Relaxed structures: P4/mmm TiAl(001) on I-43d Sc4C3(100)

13 cells of TiAl(001) on 2 of Sc4C3(100), with [2-30] along [01-1]; the film is strained by +0.5% and +0.5% in the plane and −0.5% along its normal. The learned potential PET-MAD placed the film on the substrate, for up to three pairs of terminations. DFT then relaxed up to 6 Å on each side of the interface, with the rest of the substrate held and the rest of the film rigid, and the same atoms of each slab alone.

The interface (39 Al, 78 C, 104 Sc and 39 Ti atoms), relaxed in r2SCAN+rVV10:
260
Lattice="7.1939 7.1939 0 -7.1939 7.1939 0 0 0 48" pbc="T T F"
Sc -2.598 5.799 6.743
Sc 4.596 5.799 6.743
Sc -0.936 2.552 7.212
Sc -0.936 9.746 7.212
C -0.825 4.834 7.286
C -0.825 12.028 7.286
C -2.008 7.766 7.621
C 5.186 7.766 7.621
Sc 0.075 6.89 7.889
Sc 0.075 14.084 7.889
C 0.979 1.895 8.244
Sc -4.17 7.704 8.239
Sc 3.024 7.704 8.239
C 0.979 9.089 8.244
C -4.243 5.465 8.412
C 2.951 5.465 8.412
Sc -3.792 10.52 8.847
Sc 3.402 10.52 8.847
Sc 0.571 4.153 8.877
Sc 0.571 11.347 8.877
C -1.707 3.534 9.62
C -1.707 10.728 9.62
Sc -2.077 5.691 9.756
Sc 5.117 5.691 9.756
Sc -1.52 8.597 9.922
Sc 5.674 8.597 9.922
C 0.059 6.432 10.123
C 0.059 13.626 10.123
C -3.692 8.228 10.296
C 3.502 8.228 10.296
Sc 1.334 1.522 10.534
Sc 1.334 8.716 10.534
Sc -4.97 5.861 10.606
Sc 2.224 5.861 10.606
C 1.806 3.689 11.004
C 1.806 10.882 11.004
Sc -3.248 3.263 11.674
Sc -0.398 3.943 11.657
Sc -3.248 10.457 11.674
Sc -0.398 11.137 11.657
C -2.652 5.431 11.991
C 4.542 5.431 11.991
C -0.828 1.784 12.071
C -0.828 8.978 12.071
Sc -0.361 6.833 12.376
Sc 6.833 6.833 12.376
Sc -3.236 7.555 12.376
Sc 3.958 7.555 12.376
C -5.395 7.194 12.914
C 1.798 7.194 12.914
Sc 1.437 2.16 13.452
Sc -5.034 5.034 13.452
Sc 2.16 5.034 13.452
Sc 1.437 9.353 13.452
C 0 4.496 13.814
C -3.597 9.892 13.814
C 3.597 9.892 13.814
C 0 11.69 13.814
Sc -1.437 2.16 14.175
Sc -2.16 5.034 14.175
Sc 5.034 5.034 14.175
Sc -1.437 9.353 14.175
C -1.799 7.194 14.713
C 5.395 7.194 14.713
Sc -6.833 6.833 15.251
Sc 0.361 6.833 15.251
Sc -3.958 7.555 15.251
Sc 3.236 7.555 15.251
C 0.899 1.798 15.612
C -4.496 5.395 15.612
C 2.698 5.395 15.612
C 0.899 8.992 15.612
Sc 3.236 3.236 15.973
Sc 0.361 3.958 15.973
Sc 3.236 10.43 15.973
Sc 0.361 11.152 15.973
C -1.799 3.597 16.511
C -1.799 10.791 16.511
Sc -1.437 1.437 17.049
Sc -2.16 5.757 17.049
Sc 5.034 5.757 17.049
Sc -1.437 8.631 17.049
C 0 6.295 17.41
C -3.597 8.093 17.41
C 3.597 8.093 17.41
C 0 13.488 17.41
Sc 1.437 1.437 17.772
Sc -5.034 5.757 17.772
Sc 2.16 5.757 17.772
Sc 1.437 8.631 17.772
C 1.798 3.597 18.31
C 1.798 10.791 18.31
Sc -3.236 3.236 18.848
Sc -0.361 3.958 18.848
Sc -3.236 10.43 18.848
Sc -0.361 11.152 18.848
C -0.899 1.798 19.209
C -2.698 5.395 19.209
C 4.496 5.395 19.209
C -0.899 8.992 19.209
Sc -0.361 6.833 19.57
Sc 6.833 6.833 19.57
Sc -3.236 7.555 19.57
Sc 3.958 7.555 19.57
C -5.395 7.194 20.108
C 1.798 7.194 20.108
Sc 1.437 2.16 20.646
Sc -5.034 5.034 20.646
Sc 2.16 5.034 20.646
Sc 1.437 9.353 20.646
C 0 4.496 21.007
C -3.597 9.892 21.007
C 3.597 9.892 21.007
C 0 11.69 21.007
Sc -1.437 2.16 21.369
Sc -2.16 5.034 21.369
Sc 5.034 5.034 21.369
Sc -1.437 9.353 21.369
C -1.799 7.194 21.907
C 5.395 7.194 21.907
Sc -6.833 6.833 22.445
Sc 0.361 6.833 22.445
Sc -3.958 7.555 22.445
Sc 3.236 7.555 22.445
C 0.899 1.798 22.806
C -4.496 5.395 22.806
C 2.698 5.395 22.806
C 0.899 8.992 22.806
Sc 3.236 3.236 23.167
Sc 0.361 3.958 23.167
Sc 3.236 10.43 23.167
Sc 0.361 11.152 23.167
C -1.799 3.597 23.705
C -1.799 10.791 23.705
Sc -1.437 1.437 24.243
Sc -2.16 5.757 24.243
Sc 5.034 5.757 24.243
Sc -1.437 8.631 24.243
C 0.015 6.281 24.557
C 3.577 8.044 24.553
C -3.618 8.158 24.564
C -0.007 13.59 24.636
Sc 2.139 5.731 24.899
Sc 1.455 1.454 24.981
Sc -5.074 5.758 24.988
Sc 1.472 8.658 24.995
C 1.793 10.805 25.488
C 1.734 3.606 25.605
Sc -0.491 3.939 26.07
Sc -3.224 10.409 26.057
Sc -0.316 11.077 26.127
Sc -3.321 3.368 26.26
C 4.519 5.393 26.393
C -2.629 5.482 26.39
C -1.014 8.949 26.399
C -1.187 1.773 26.585
Sc -0.3 6.823 26.639
Sc 3.954 7.508 26.609
Sc -3.221 7.561 26.624
Sc 6.846 6.891 26.801
C -5.41 7.329 27.293
C 1.873 7.244 27.414
Sc 2.18 4.913 27.661
Sc 1.104 2.171 27.958
C -0.047 4.834 28.037
Sc -5.166 5.191 28.127
Sc 1.547 9.438 28.173
C -3.585 10.062 28.27
C 0.049 11.416 28.376
C 3.458 10.593 28.549
Sc -2.016 12.171 28.499
Sc -1.427 9.366 28.59
Sc -2.233 5.214 28.715
Sc -1.932 1.957 28.827
Sc -4.059 8.015 29.27
Sc 0.184 6.914 29.411
Sc 3.063 6.908 29.453
C 5.245 6.87 29.692
Ti 0.311 4.112 29.848
C -0.197 2.074 30.119
C -2.079 7.177 30.102
C 0.329 9.047 30.084
Ti 3.28 3.442 30.284
Sc 0.181 14.065 30.478
Ti 3.159 10.756 30.623
Ti 0.289 11.038 30.562
Ti 4.811 5.225 31.27
Ti -3.768 6.542 31.418
Ti -1.295 8.682 31.374
Ti 1.274 2.217 31.482
Ti 4.942 7.927 31.505
Ti 1.809 8.377 31.467
Ti -1.524 3.188 31.634
Ti 1.768 5.472 31.591
Ti -1.162 5.9 31.607
Al 2.938 3.708 33.284
Al 1.643 12.565 33.276
Al 0.132 4.251 33.426
Al -2.874 4.844 33.431
Al 3.372 6.637 33.384
Al 0.463 7.15 33.436
Al 3.74 9.415 33.4
Al 1.03 9.974 33.394
Al -1.588 10.551 33.363
Al -0.982 13.248 33.366
Al -0.47 1.491 33.507
Al -4.923 8.054 33.507
Al -2.271 7.58 33.556
Ti 1.209 2.627 35.343
Ti 1.724 5.434 35.328
Ti -1.658 3.224 35.362
Ti 4.476 4.894 35.359
Ti -1.067 5.955 35.411
Ti -3.883 6.5 35.424
Ti 4.986 7.667 35.375
Ti 2.182 8.239 35.351
Ti -0.571 8.797 35.408
Ti -3.272 9.329 35.448
Ti 0.03 11.554 35.44
Ti -6.636 7.056 35.479
Ti 2.747 10.963 35.483
Al -0.535 1.561 37.42
Al 2.785 3.775 37.42
Al 0.019 4.328 37.42
Al -2.748 4.881 37.42
Al 3.339 6.542 37.42
Al 0.572 7.095 37.42
Al -2.195 7.648 37.42
Al -4.962 8.202 37.42
Al 3.892 9.309 37.42
Al 1.125 9.862 37.42
Al -1.642 10.415 37.42
Al 1.679 12.629 37.42
Al -1.088 13.182 37.42
Ti 1.125 2.668 39.442
Ti -1.641 3.221 39.442
Ti 4.446 4.881 39.442
Ti 1.679 5.435 39.442
Ti -1.088 5.988 39.442
Ti -3.855 6.541 39.442
Ti -6.622 7.095 39.442
Ti 4.999 7.648 39.442
Ti 2.232 8.201 39.442
Ti -0.535 8.755 39.442
Ti -3.302 9.308 39.442
Ti 2.786 10.968 39.442
Ti 0.019 11.522 39.442
Al -0.534 1.56 41.336
Al 2.786 3.774 41.336
Al 0.019 4.327 41.336
Al -2.748 4.881 41.336
Al 3.339 6.541 41.336
Al 0.572 7.094 41.336
Al -2.195 7.647 41.336
Al -4.962 8.201 41.336
Al 3.892 9.308 41.336
Al 1.126 9.861 41.336
Al -1.641 10.414 41.336
Al 1.679 12.628 41.336
Al -1.088 13.181 41.336

The strained slab of P4/mmm TiAl(001) alone (39 Al and 39 Ti atoms), relaxed in r2SCAN+rVV10:
78
Lattice="7.1939 7.1939 0 -7.1939 7.1939 0 0 0 23.04" pbc="T T F"
Ti 1.039 2.624 6.567
Ti -1.729 3.178 6.567
Ti 4.359 4.838 6.568
Ti 1.592 5.391 6.567
Ti -1.175 5.945 6.567
Ti -3.942 6.499 6.568
Ti -6.707 7.052 6.568
Ti 4.912 7.605 6.567
Ti 2.145 8.158 6.567
Ti -0.62 8.712 6.567
Ti -3.388 9.265 6.567
Ti 2.698 10.925 6.568
Ti -0.066 11.478 6.568
Al -0.621 1.518 8.485
Al 2.699 3.731 8.485
Al -0.068 4.284 8.485
Al -2.835 4.838 8.485
Al 3.252 6.498 8.485
Al 0.486 7.051 8.485
Al -2.281 7.605 8.485
Al -5.048 8.159 8.485
Al 3.806 9.265 8.485
Al 1.039 9.818 8.486
Al -1.728 10.372 8.485
Al 1.593 12.585 8.486
Al -1.174 13.139 8.485
Ti 1.039 2.624 10.511
Ti -1.728 3.178 10.51
Ti 4.359 4.838 10.51
Ti 1.592 5.391 10.511
Ti -1.174 5.945 10.511
Ti -3.941 6.498 10.51
Ti -6.708 7.052 10.511
Ti 4.913 7.605 10.511
Ti 2.146 8.158 10.511
Ti -0.621 8.711 10.511
Ti -3.388 9.265 10.511
Ti 2.699 10.925 10.511
Ti -0.068 11.478 10.511
Al -0.621 1.518 12.515
Al 2.7 3.731 12.515
Al -0.067 4.284 12.515
Al -2.834 4.838 12.515
Al 3.253 6.498 12.515
Al 0.486 7.051 12.515
Al -2.281 7.605 12.515
Al -5.048 8.158 12.515
Al 3.806 9.265 12.515
Al 1.04 9.818 12.515
Al -1.727 10.372 12.515
Al 1.593 12.585 12.515
Al -1.174 13.138 12.515
Ti 1.04 2.624 14.537
Ti -1.727 3.177 14.537
Ti 4.36 4.838 14.537
Ti 1.593 5.391 14.537
Ti -1.174 5.944 14.537
Ti -3.941 6.498 14.537
Ti -6.708 7.051 14.537
Ti 4.913 7.604 14.537
Ti 2.146 8.158 14.537
Ti -0.621 8.711 14.537
Ti -3.387 9.264 14.537
Ti 2.7 10.925 14.537
Ti -0.067 11.478 14.537
Al -0.62 1.517 16.43
Al 2.7 3.73 16.43
Al -0.067 4.283 16.43
Al -2.834 4.837 16.43
Al 3.253 6.497 16.43
Al 0.486 7.05 16.43
Al -2.28 7.604 16.43
Al -5.047 8.157 16.43
Al 3.807 9.264 16.43
Al 1.04 9.817 16.43
Al -1.727 10.371 16.43
Al 1.593 12.584 16.43
Al -1.174 13.137 16.43

The interface (39 Al, 78 C, 104 Sc and 39 Ti atoms), relaxed in r2SCAN+rVV10:
260
Lattice="7.1939 7.1939 0 -7.1939 7.1939 0 0 0 48" pbc="T T F"
Sc -2.598 5.799 6.751
Sc 4.596 5.799 6.751
Sc -0.936 2.552 7.22
Sc -0.936 9.746 7.22
C -0.825 4.834 7.294
C -0.825 12.028 7.294
C -2.008 7.766 7.63
C 5.186 7.766 7.63
Sc 0.075 6.89 7.897
Sc 0.075 14.084 7.897
Sc -4.17 7.704 8.247
Sc 3.024 7.704 8.247
C 0.979 1.895 8.252
C 0.979 9.089 8.252
C -4.243 5.465 8.421
C 2.951 5.465 8.421
Sc 0.571 4.153 8.885
Sc -3.792 10.52 8.855
Sc 3.402 10.52 8.855
Sc 0.571 11.347 8.885
C -1.707 3.534 9.628
C -1.707 10.728 9.628
Sc -2.077 5.691 9.765
Sc 5.117 5.691 9.765
Sc -1.52 8.597 9.93
Sc 5.674 8.597 9.93
C 0.059 6.432 10.131
C 0.059 13.626 10.131
C -3.692 8.228 10.304
C 3.502 8.228 10.304
Sc 1.334 1.522 10.542
Sc 1.334 8.716 10.542
Sc -4.97 5.861 10.614
Sc 2.224 5.861 10.614
C 1.806 3.689 11.012
C 1.806 10.882 11.012
Sc -3.248 3.263 11.682
Sc -0.398 3.943 11.665
Sc -3.248 10.457 11.682
Sc -0.398 11.137 11.665
C -2.652 5.431 11.999
C 4.542 5.431 11.999
C -0.828 1.784 12.079
C -0.828 8.978 12.079
Sc -0.361 6.833 12.384
Sc 6.833 6.833 12.384
Sc -3.236 7.555 12.384
Sc 3.958 7.555 12.384
C -5.395 7.194 12.922
C 1.798 7.194 12.922
Sc 1.437 2.16 13.46
Sc -5.034 5.034 13.46
Sc 2.16 5.034 13.46
Sc 1.437 9.353 13.46
C 0 4.496 13.822
C -3.597 9.892 13.822
C 3.597 9.892 13.822
C 0 11.69 13.822
Sc -1.437 2.16 14.183
Sc -2.16 5.034 14.183
Sc 5.034 5.034 14.183
Sc -1.437 9.353 14.183
C -1.799 7.194 14.721
C 5.395 7.194 14.721
Sc -6.833 6.833 15.259
Sc 0.361 6.833 15.259
Sc -3.958 7.555 15.259
Sc 3.236 7.555 15.259
C 0.899 1.798 15.62
C -4.496 5.395 15.62
C 2.698 5.395 15.62
C 0.899 8.992 15.62
Sc 3.236 3.236 15.981
Sc 0.361 3.958 15.981
Sc 3.236 10.43 15.981
Sc 0.361 11.152 15.981
C -1.799 3.597 16.519
C -1.799 10.791 16.519
Sc -1.437 1.437 17.057
Sc -2.16 5.757 17.057
Sc 5.034 5.757 17.057
Sc -1.437 8.631 17.057
C 0 6.295 17.419
C -3.597 8.093 17.419
C 3.597 8.093 17.419
C 0 13.488 17.419
Sc 1.437 1.437 17.78
Sc -5.034 5.757 17.78
Sc 2.16 5.757 17.78
Sc 1.437 8.631 17.78
C 1.798 3.597 18.318
C 1.798 10.791 18.318
Sc -3.236 3.236 18.856
Sc -0.361 3.958 18.856
Sc -3.236 10.43 18.856
Sc -0.361 11.152 18.856
C -0.899 1.798 19.217
C -2.698 5.395 19.217
C 4.496 5.395 19.217
C -0.899 8.992 19.217
Sc -0.361 6.833 19.578
Sc 6.833 6.833 19.578
Sc -3.236 7.555 19.578
Sc 3.958 7.555 19.578
C -5.395 7.194 20.116
C 1.798 7.194 20.116
Sc 1.437 2.16 20.654
Sc -5.034 5.034 20.654
Sc 2.16 5.034 20.654
Sc 1.437 9.353 20.654
C 0 4.496 21.015
C -3.597 9.892 21.015
C 3.597 9.892 21.015
C 0 11.69 21.015
Sc -1.437 2.16 21.377
Sc -2.16 5.034 21.377
Sc 5.034 5.034 21.377
Sc -1.437 9.353 21.377
C -1.799 7.194 21.915
C 5.395 7.194 21.915
Sc -6.833 6.833 22.453
Sc 0.361 6.833 22.453
Sc -3.958 7.555 22.453
Sc 3.236 7.555 22.453
C 0.899 1.798 22.814
C -4.496 5.395 22.814
C 2.698 5.395 22.814
C 0.899 8.992 22.814
Sc 3.236 3.236 23.175
Sc 0.361 3.958 23.175
Sc 3.236 10.43 23.175
Sc 0.361 11.152 23.175
C -1.799 3.597 23.713
C -1.799 10.791 23.713
Sc -1.437 1.437 24.251
Sc -2.16 5.757 24.251
Sc 5.034 5.757 24.251
Sc -1.437 8.631 24.251
C 0.01 6.299 24.6
C -3.606 8.076 24.581
C 3.596 8.098 24.61
C -0.001 13.494 24.593
Sc -5.032 5.732 24.946
Sc 2.17 5.737 24.989
Sc -5.731 8.639 24.987
Sc 1.457 8.634 24.974
C 1.772 10.788 25.531
C 1.817 3.589 25.552
Sc -0.375 3.973 26.046
Sc -0.423 11.159 26.023
Sc 3.955 10.402 26.06
Sc -3.27 10.439 26.191
C -2.716 5.34 26.345
C -0.902 1.808 26.428
C 4.465 5.4 26.388
C -1.025 9.036 26.442
Sc -0.38 6.869 26.71
Sc -3.18 7.453 26.704
Sc -0.339 14.031 26.701
Sc 3.96 7.539 26.77
C -5.352 7.215 27.383
C 1.77 7.266 27.359
Sc 1.297 9.478 27.847
Sc 2.152 12.184 27.792
Sc 1.36 2.305 27.918
Sc 2.121 5.109 27.965
C 0.002 4.623 28.121
C -0.016 11.885 28.059
C 3.579 9.952 28.212
Sc -2.136 4.988 28.565
Sc 5.004 5.056 28.571
C -3.691 10.281 28.568
Sc -1.395 2.114 28.664
C -2.013 7.194 28.699
Sc -1.517 9.36 28.759
C 5.221 7.205 29.021
Sc 0.17 6.829 29.378
Sc -4.12 7.723 29.397
Sc 3.167 8.097 29.445
Sc 0.213 13.785 29.373
C 0.774 1.567 29.864
C 0.593 8.917 29.863
Al -3.729 10.649 30.738
Al 0.384 3.12 31.216
Al 5.281 7.098 31.172
Al 2.483 6.12 31.28
Al 1.732 12.295 31.334
Al -2.453 2.832 31.384
Al 1.836 9.515 31.4
Al -1.121 11.519 31.359
Al -2.825 5.57 31.541
Al -0.604 8.735 31.537
Al -6.111 7.82 31.615
Al -0.188 5.831 31.813
Al -3.253 8.237 31.853
Ti 3.689 8.189 33.126
Ti -0.165 13.255 33.238
Ti 4.277 5.42 33.289
Ti -0.738 1.575 33.406
Ti 1.535 4.746 33.418
Ti 3.164 11.021 33.409
Ti 2.144 2.174 33.49
Ti -1.288 4.242 33.524
Ti -4.511 6.587 33.511
Ti 1.051 7.62 33.45
Ti -2.227 9.965 33.453
Ti 0.462 10.505 33.456
Ti -1.699 7.095 33.596
Al -2.373 2.627 35.444
Al 2.684 6.545 35.413
Al 5.392 7.1 35.4
Al -6.232 7.662 35.437
Al 2.123 9.312 35.433
Al -1.217 11.598 35.44
Al 0.425 3.203 35.465
Al 3.241 3.812 35.455
Al -2.888 5.428 35.482
Al -0.071 5.964 35.467
Al -3.416 8.243 35.475
Al -0.62 8.795 35.467
Al 1.526 12.116 35.454
Ti -0.663 1.574 37.448
Ti 2.104 2.128 37.448
Ti -1.217 4.341 37.448
Ti 1.55 4.894 37.448
Ti 4.317 5.448 37.448
Ti -4.537 6.555 37.448
Ti -1.77 7.108 37.448
Ti 0.997 7.661 37.448
Ti 3.764 8.215 37.448
Ti -2.323 9.875 37.448
Ti 0.443 10.428 37.448
Ti 3.21 10.982 37.448
Ti -0.11 13.195 37.448
Al -2.322 2.684 39.455
Al 0.445 3.237 39.455
Al 3.212 3.791 39.455
Al -2.876 5.451 39.455
Al -0.109 6.004 39.455
Al 2.658 6.557 39.455
Al 5.425 7.111 39.455
Al -6.196 7.664 39.455
Al -3.429 8.218 39.455
Al -0.662 8.771 39.455
Al 2.105 9.324 39.455
Al -1.215 11.538 39.455
Al 1.551 12.091 39.455
Ti -0.666 1.573 41.359
Ti 2.101 2.127 41.359
Ti -1.219 4.34 41.359
Ti 1.548 4.893 41.359
Ti 4.315 5.447 41.359
Ti -4.539 6.553 41.359
Ti -1.772 7.107 41.359
Ti 0.994 7.66 41.359
Ti 3.761 8.214 41.359
Ti -2.326 9.874 41.359
Ti 0.441 10.427 41.359
Ti 3.208 10.98 41.359
Ti -0.112 13.194 41.359

The strained slab of P4/mmm TiAl(001) alone (39 Al and 39 Ti atoms), relaxed in r2SCAN+rVV10:
78
Lattice="7.1939 7.1939 0 -7.1939 7.1939 0 0 0 23.04" pbc="T T F"
Al -2.326 2.7 6.579
Al 0.441 3.253 6.579
Al 3.208 3.806 6.579
Al -2.879 5.466 6.579
Al -0.113 6.02 6.579
Al 2.654 6.573 6.579
Al 5.421 7.127 6.579
Al -6.2 7.68 6.579
Al -3.433 8.233 6.579
Al -0.666 8.787 6.579
Al 2.101 9.34 6.579
Al -1.219 11.554 6.579
Al 1.548 12.107 6.579
Ti -0.666 1.593 8.448
Ti 2.101 2.146 8.448
Ti -1.219 4.36 8.448
Ti 1.547 4.913 8.448
Ti 4.314 5.466 8.448
Ti -4.54 6.573 8.448
Ti -1.773 7.127 8.448
Ti 0.994 7.68 8.448
Ti 3.761 8.233 8.448
Ti -2.326 9.893 8.448
Ti 0.441 10.447 8.448
Ti 3.208 11 8.448
Ti -0.113 13.214 8.448
Al -2.326 2.7 10.513
Al 0.441 3.253 10.513
Al 3.208 3.806 10.513
Al -2.879 5.466 10.513
Al -0.113 6.02 10.513
Al 2.654 6.573 10.513
Al 5.421 7.127 10.513
Al -6.2 7.68 10.513
Al -3.433 8.233 10.513
Al -0.666 8.787 10.513
Al 2.101 9.34 10.513
Al -1.219 11.554 10.513
Al 1.548 12.107 10.513
Ti -0.666 1.593 12.521
Ti 2.101 2.146 12.521
Ti -1.219 4.36 12.521
Ti 1.548 4.913 12.521
Ti 4.315 5.467 12.521
Ti -4.539 6.573 12.521
Ti -1.773 7.127 12.521
Ti 0.994 7.68 12.521
Ti 3.761 8.233 12.521
Ti -2.326 9.894 12.521
Ti 0.441 10.447 12.521
Ti 3.208 11 12.521
Ti -0.112 13.214 12.521
Al -2.325 2.702 14.528
Al 0.442 3.256 14.528
Al 3.209 3.809 14.528
Al -2.878 5.469 14.528
Al -0.111 6.023 14.528
Al 2.656 6.576 14.528
Al 5.423 7.13 14.528
Al -6.198 7.683 14.528
Al -3.431 8.236 14.528
Al -0.665 8.79 14.528
Al 2.102 9.343 14.528
Al -1.218 11.556 14.528
Al 1.549 12.11 14.528
Ti -0.668 1.592 16.432
Ti 2.099 2.145 16.432
Ti -1.221 4.359 16.432
Ti 1.545 4.912 16.432
Ti 4.312 5.465 16.432
Ti -4.542 6.572 16.432
Ti -1.775 7.126 16.432
Ti 0.992 7.679 16.432
Ti 3.759 8.232 16.432
Ti -2.328 9.892 16.432
Ti 0.439 10.446 16.432
Ti 3.206 10.999 16.432
Ti -0.115 13.213 16.432
